Relaxed structures from a DFT study of C in place of N at the 180° domain wall on (10-10) in wurtzite AlN

They can include metastable forms and reference structures, such as a clean host or a free molecule. Learned potentials proposed many of the starting structures, and made any amorphous part.

The defect with the wall at one place (Al108CN107, charge -1), relaxed in r2SCAN+rVV10:
216
Lattice="9.9454 0 0 0 9.3111 0 -0.0006 1.5534 24.2525" pbc="T T T"
N 2.722 2.242 0.941
Al 4.641 2.242 0.948
N 7.694 2.242 0.94
Al 9.614 2.242 0.949
N 2.722 5.346 0.941
Al 4.641 5.347 0.948
N 7.694 5.346 0.94
Al 9.614 5.347 0.949
N 2.722 8.45 0.94
Al 4.641 8.45 0.948
N 7.694 8.45 0.939
Al 9.614 8.45 0.948
N 0.251 0.691 1.814
Al 2.139 0.691 1.806
N 5.223 0.691 1.815
Al 7.111 0.691 1.804
N 0.251 3.794 1.813
Al 2.139 3.794 1.805
N 5.223 3.794 1.814
Al 7.111 3.794 1.804
N 0.251 6.899 1.813
Al 2.139 6.899 1.805
N 5.223 6.899 1.814
Al 7.111 6.899 1.804
N 2.727 0.691 3.601
Al 4.622 0.691 3.611
N 7.7 0.691 3.599
Al 9.595 0.691 3.611
N 2.727 3.794 3.6
Al 4.622 3.794 3.611
N 7.699 3.794 3.598
Al 9.595 3.793 3.609
N 2.727 6.899 3.6
Al 4.622 6.899 3.611
N 7.699 6.899 3.598
Al 9.595 6.9 3.609
N 0.24 2.242 4.494
Al 2.139 2.242 4.501
N 5.213 2.243 4.496
Al 7.112 2.242 4.498
N 0.24 5.347 4.488
Al 2.139 5.347 4.498
N 5.212 5.347 4.493
Al 7.111 5.347 4.494
N 0.24 8.451 4.494
Al 2.139 8.451 4.501
N 5.213 8.45 4.496
Al 7.112 8.451 4.498
N 2.725 2.242 6.287
Al 4.622 2.242 6.296
N 7.698 2.243 6.284
Al 9.596 2.242 6.295
N 2.725 5.347 6.284
Al 4.621 5.347 6.293
N 7.697 5.347 6.277
Al 9.595 5.347 6.284
N 2.725 8.451 6.287
Al 4.622 8.451 6.296
N 7.697 8.45 6.284
Al 9.596 8.452 6.295
N 0.237 0.691 7.18
Al 2.133 0.691 7.194
N 5.212 0.691 7.181
Al 7.112 0.691 7.191
N 0.239 3.799 7.168
Al 2.136 3.795 7.189
N 5.21 3.796 7.179
Al 7.108 3.797 7.182
N 0.239 6.894 7.168
Al 2.136 6.898 7.189
N 5.21 6.897 7.179
Al 7.107 6.897 7.182
N 2.723 0.691 8.975
Al 4.62 0.691 8.984
N 7.7 0.691 8.973
Al 9.604 0.691 8.997
N 2.727 3.797 8.972
Al 4.622 3.795 8.984
N 7.696 3.8 8.96
Al 9.596 3.799 8.969
N 2.727 6.897 8.972
Al 4.622 6.899 8.984
N 7.696 6.893 8.96
Al 9.596 6.894 8.969
N 0.242 2.265 9.842
N 0.242 8.429 9.842
Al 2.134 2.243 9.884
N 5.21 2.244 9.861
Al 7.102 2.248 9.864
N 0.237 5.347 9.859
Al 2.133 5.347 9.871
N 5.212 5.347 9.871
Al 7.108 5.347 9.867
N 5.21 8.45 9.861
Al 7.102 8.445 9.863
Al 2.134 8.45 9.884
N 7.681 2.284 11.633
N 7.68 8.41 11.633
N 2.763 2.244 11.661
Al 4.646 2.231 11.683
Al 9.585 2.26 11.666
N 2.735 5.347 11.658
Al 4.618 5.347 11.677
N 7.704 5.347 11.654
Al 9.595 5.347 11.668
N 2.763 8.45 11.661
Al 9.585 8.434 11.666
Al 4.646 8.463 11.683
N 0.236 3.821 12.532
Al 2.151 3.786 12.526
N 5.202 3.802 12.544
Al 7.119 3.802 12.526
N 0.236 6.873 12.532
Al 2.151 6.908 12.526
N 5.203 6.892 12.544
Al 7.119 6.892 12.526
Al 2.087 10.002 12.532
N 5.269 10.002 12.531
Al 7.258 10.002 12.542
C 0.143 10.002 12.558
Al 0.334 3.786 14.408
N 2.258 3.792 14.412
Al 5.31 3.795 14.416
N 7.231 3.796 14.412
Al 0.334 6.909 14.408
N 2.258 6.902 14.412
Al 5.31 6.899 14.416
N 7.231 6.899 14.412
Al 0.328 10.003 14.434
N 2.281 10.003 14.439
Al 5.324 10.003 14.399
N 7.232 10.003 14.439
Al 2.844 2.239 15.273
N 4.736 2.245 15.29
Al 7.823 2.244 15.279
N 9.703 2.26 15.331
Al 2.834 5.347 15.266
N 4.726 5.347 15.292
Al 7.819 5.348 15.268
N 9.705 5.347 15.289
N 4.736 8.449 15.29
N 9.703 8.434 15.331
Al 2.844 8.455 15.273
Al 7.823 8.451 15.279
Al 0.361 2.249 17.093
N 2.257 2.247 17.089
Al 5.33 2.243 17.075
N 7.223 2.246 17.088
Al 0.355 5.348 17.076
N 2.251 5.347 17.079
Al 5.329 5.347 17.076
N 7.225 5.348 17.078
Al 0.361 8.446 17.093
N 2.257 8.447 17.089
N 7.223 8.449 17.088
Al 5.33 8.452 17.075
Al 2.841 3.798 17.967
N 4.739 3.797 17.977
Al 7.814 3.797 17.968
N 9.711 3.802 17.989
Al 2.841 6.897 17.967
N 4.739 6.898 17.977
Al 7.814 6.899 17.967
N 9.711 6.893 17.989
Al 2.841 10.003 17.966
N 4.739 10.003 17.977
Al 7.814 10.003 17.966
N 9.713 10.003 17.988
Al 0.354 3.799 19.77
N 2.253 3.797 19.77
Al 5.326 3.796 19.763
N 7.224 3.797 19.77
Al 0.354 6.897 19.77
N 2.253 6.898 19.771
Al 5.326 6.899 19.763
N 7.224 6.898 19.77
Al 0.354 10.003 19.769
N 2.253 10.003 19.77
Al 5.326 10.003 19.762
N 7.224 10.003 19.769
Al 2.843 2.244 20.651
N 4.738 2.244 20.663
Al 7.815 2.244 20.651
N 9.711 2.245 20.667
Al 2.843 5.348 20.654
N 4.738 5.348 20.664
Al 7.815 5.348 20.653
N 9.71 5.348 20.671
Al 2.843 8.451 20.651
N 4.738 8.451 20.663
Al 7.815 8.451 20.651
N 9.711 8.45 20.667
N 2.242 2.244 22.45
N 7.214 2.244 22.449
N 7.214 8.451 22.45
Al 0.354 2.244 22.459
Al 5.327 2.244 22.457
Al 0.354 5.348 22.462
N 2.242 5.348 22.452
Al 5.327 5.348 22.458
N 7.214 5.348 22.451
Al 0.354 8.451 22.46
N 2.242 8.451 22.45
Al 5.327 8.451 22.457
Al 2.824 3.796 23.315
N 4.744 3.796 23.324
Al 7.797 3.796 23.315
N 9.717 3.795 23.326
Al 2.824 6.9 23.316
N 4.744 6.9 23.324
Al 7.797 6.9 23.315
N 9.717 6.9 23.326
Al 2.824 10.003 23.314
N 4.744 10.003 23.323
Al 7.797 10.004 23.314
N 9.717 10.003 23.324

The defect with the wall at one place (Al108CN107, charge -1), relaxed in r2SCAN+rVV10:
216
Lattice="9.9454 0 0 0 9.3111 0 -0.0006 1.5534 24.2525" pbc="T T T"
N 2.721 2.243 0.941
Al 4.64 2.243 0.948
N 7.693 2.242 0.941
Al 9.613 2.242 0.949
N 2.721 5.347 0.941
Al 4.64 5.347 0.948
N 7.693 5.347 0.941
Al 9.613 5.347 0.949
N 2.721 8.45 0.94
Al 4.64 8.45 0.948
N 7.693 8.451 0.94
Al 9.613 8.451 0.948
N 0.251 0.691 1.814
Al 2.139 0.691 1.806
N 5.223 0.691 1.815
Al 7.111 0.691 1.805
N 0.251 3.794 1.813
Al 2.139 3.794 1.806
N 5.223 3.795 1.814
Al 7.111 3.794 1.805
N 0.251 6.899 1.813
Al 2.139 6.899 1.805
N 5.223 6.899 1.814
Al 7.111 6.899 1.804
N 2.729 0.691 3.601
Al 4.624 0.691 3.612
N 7.702 0.691 3.6
Al 9.597 0.691 3.611
N 2.729 3.794 3.6
Al 4.624 3.794 3.611
N 7.701 3.794 3.599
Al 9.597 3.794 3.609
N 2.729 6.899 3.6
Al 4.624 6.899 3.611
N 7.701 6.899 3.599
Al 9.597 6.9 3.609
N 0.243 2.243 4.494
Al 2.142 2.243 4.501
N 5.216 2.243 4.496
Al 7.115 2.243 4.499
N 0.243 5.347 4.488
Al 2.142 5.347 4.499
N 5.215 5.347 4.494
Al 7.114 5.347 4.495
N 0.243 8.451 4.494
Al 2.142 8.451 4.501
N 5.216 8.45 4.496
Al 7.115 8.451 4.5
N 2.73 2.242 6.287
Al 4.627 2.243 6.296
N 7.702 2.243 6.284
Al 9.601 2.242 6.295
N 2.73 5.347 6.284
Al 4.626 5.347 6.293
N 7.701 5.347 6.279
Al 9.599 5.347 6.285
N 2.73 8.451 6.287
Al 4.627 8.451 6.296
N 7.702 8.45 6.284
Al 9.601 8.451 6.295
N 0.243 0.691 7.18
Al 2.139 0.691 7.195
N 5.218 0.691 7.181
Al 7.118 0.691 7.192
N 0.245 3.8 7.168
Al 2.142 3.795 7.19
N 5.216 3.796 7.179
Al 7.114 3.797 7.184
N 0.244 6.894 7.168
Al 2.142 6.898 7.19
N 5.216 6.897 7.179
Al 7.114 6.897 7.184
N 2.731 0.691 8.976
Al 4.627 0.691 8.983
N 7.709 0.691 8.973
Al 9.612 0.691 8.995
N 2.734 3.797 8.971
Al 4.628 3.794 8.983
N 7.703 3.801 8.963
Al 9.603 3.8 8.97
N 2.734 6.897 8.971
Al 4.628 6.899 8.983
N 7.703 6.893 8.963
Al 9.602 6.894 8.969
N 0.249 2.265 9.842
N 0.248 8.428 9.842
Al 2.143 2.244 9.888
N 5.223 2.244 9.86
Al 7.117 2.248 9.869
N 0.245 5.347 9.86
Al 2.143 5.347 9.876
N 5.219 5.347 9.871
Al 7.117 5.347 9.873
Al 2.143 8.45 9.888
Al 7.117 8.446 9.869
N 5.223 8.45 9.86
N 7.68 2.272 11.646
N 7.68 8.422 11.646
Al 4.659 2.239 11.673
Al 9.601 2.245 11.666
N 2.775 2.254 11.658
N 2.735 5.347 11.663
Al 4.628 5.347 11.672
N 7.703 5.347 11.659
Al 9.605 5.347 11.663
N 2.775 8.44 11.658
Al 9.601 8.449 11.666
Al 4.659 8.455 11.673
Al 2.139 3.785 12.549
Al 2.139 6.909 12.549
N 0.248 3.819 12.555
N 5.221 3.803 12.57
Al 7.113 3.8 12.554
N 0.248 6.874 12.555
N 5.221 6.891 12.57
Al 7.113 6.894 12.554
C 0.224 10.002 12.565
Al 2.128 10.003 12.557
N 5.26 10.003 12.566
Al 7.187 10.003 12.558
N 2.733 3.794 14.355
Al 4.622 3.795 14.362
N 7.714 3.796 14.353
Al 9.607 3.786 14.351
N 2.733 6.901 14.355
Al 4.622 6.9 14.362
N 7.714 6.898 14.353
Al 9.607 6.909 14.351
N 2.776 10.003 14.372
Al 4.651 10.003 14.359
N 7.686 10.002 14.391
Al 9.594 10.002 14.366
Al 2.145 2.233 15.214
Al 7.129 2.247 15.225
N 5.212 2.253 15.237
N 0.228 5.347 15.231
Al 2.144 5.347 15.212
N 5.208 5.347 15.232
Al 7.133 5.347 15.215
N 5.212 8.441 15.237
Al 7.129 8.447 15.225
Al 2.145 8.462 15.214
N 0.227 2.255 15.266
N 0.227 8.439 15.266
Al 0.337 2.248 17.116
N 2.258 2.244 17.111
Al 5.305 2.246 17.104
N 7.224 2.247 17.115
Al 0.33 5.348 17.101
N 2.252 5.348 17.103
Al 5.308 5.348 17.102
N 7.227 5.347 17.105
Al 0.337 8.447 17.117
Al 5.305 8.449 17.104
N 7.224 8.448 17.115
N 2.258 8.451 17.111
Al 2.836 3.797 17.959
N 4.724 3.798 17.982
Al 7.81 3.797 17.963
N 9.697 3.8 17.991
Al 2.836 6.898 17.959
N 4.724 6.896 17.982
Al 7.81 6.898 17.963
N 9.696 6.894 17.991
Al 2.838 10.003 17.96
N 4.726 10.003 17.982
Al 7.81 10.003 17.961
N 9.697 10.003 17.99
Al 0.35 3.798 19.773
N 2.247 3.797 19.769
Al 5.322 3.797 19.768
N 7.218 3.797 19.771
Al 0.35 6.897 19.773
N 2.246 6.898 19.769
Al 5.322 6.899 19.769
N 7.218 6.898 19.771
Al 0.35 10.003 19.773
N 2.247 10.003 19.77
Al 5.323 10.003 19.768
N 7.219 10.003 19.77
Al 2.836 2.244 20.649
Al 2.836 8.451 20.65
N 4.732 2.244 20.663
Al 7.809 2.244 20.65
N 9.705 2.245 20.667
Al 2.837 5.348 20.651
N 4.732 5.348 20.665
Al 7.809 5.348 20.653
N 9.705 5.348 20.67
N 4.732 8.451 20.663
Al 7.809 8.451 20.651
N 9.705 8.45 20.667
Al 0.351 2.244 22.46
N 2.239 2.244 22.45
Al 5.323 2.244 22.458
N 7.211 2.244 22.45
Al 0.351 5.348 22.462
N 2.239 5.348 22.451
Al 5.323 5.348 22.459
N 7.211 5.348 22.452
Al 0.351 8.451 22.46
N 2.239 8.451 22.45
Al 5.323 8.451 22.458
N 7.211 8.451 22.451
Al 2.822 3.796 23.315
N 4.741 3.796 23.324
Al 7.794 3.796 23.315
N 9.714 3.796 23.325
Al 2.821 6.9 23.315
N 4.741 6.9 23.324
Al 7.794 6.9 23.316
N 9.714 6.9 23.325
Al 2.821 10.004 23.314
N 4.741 10.004 23.323
Al 7.794 10.004 23.314
N 9.714 10.004 23.324
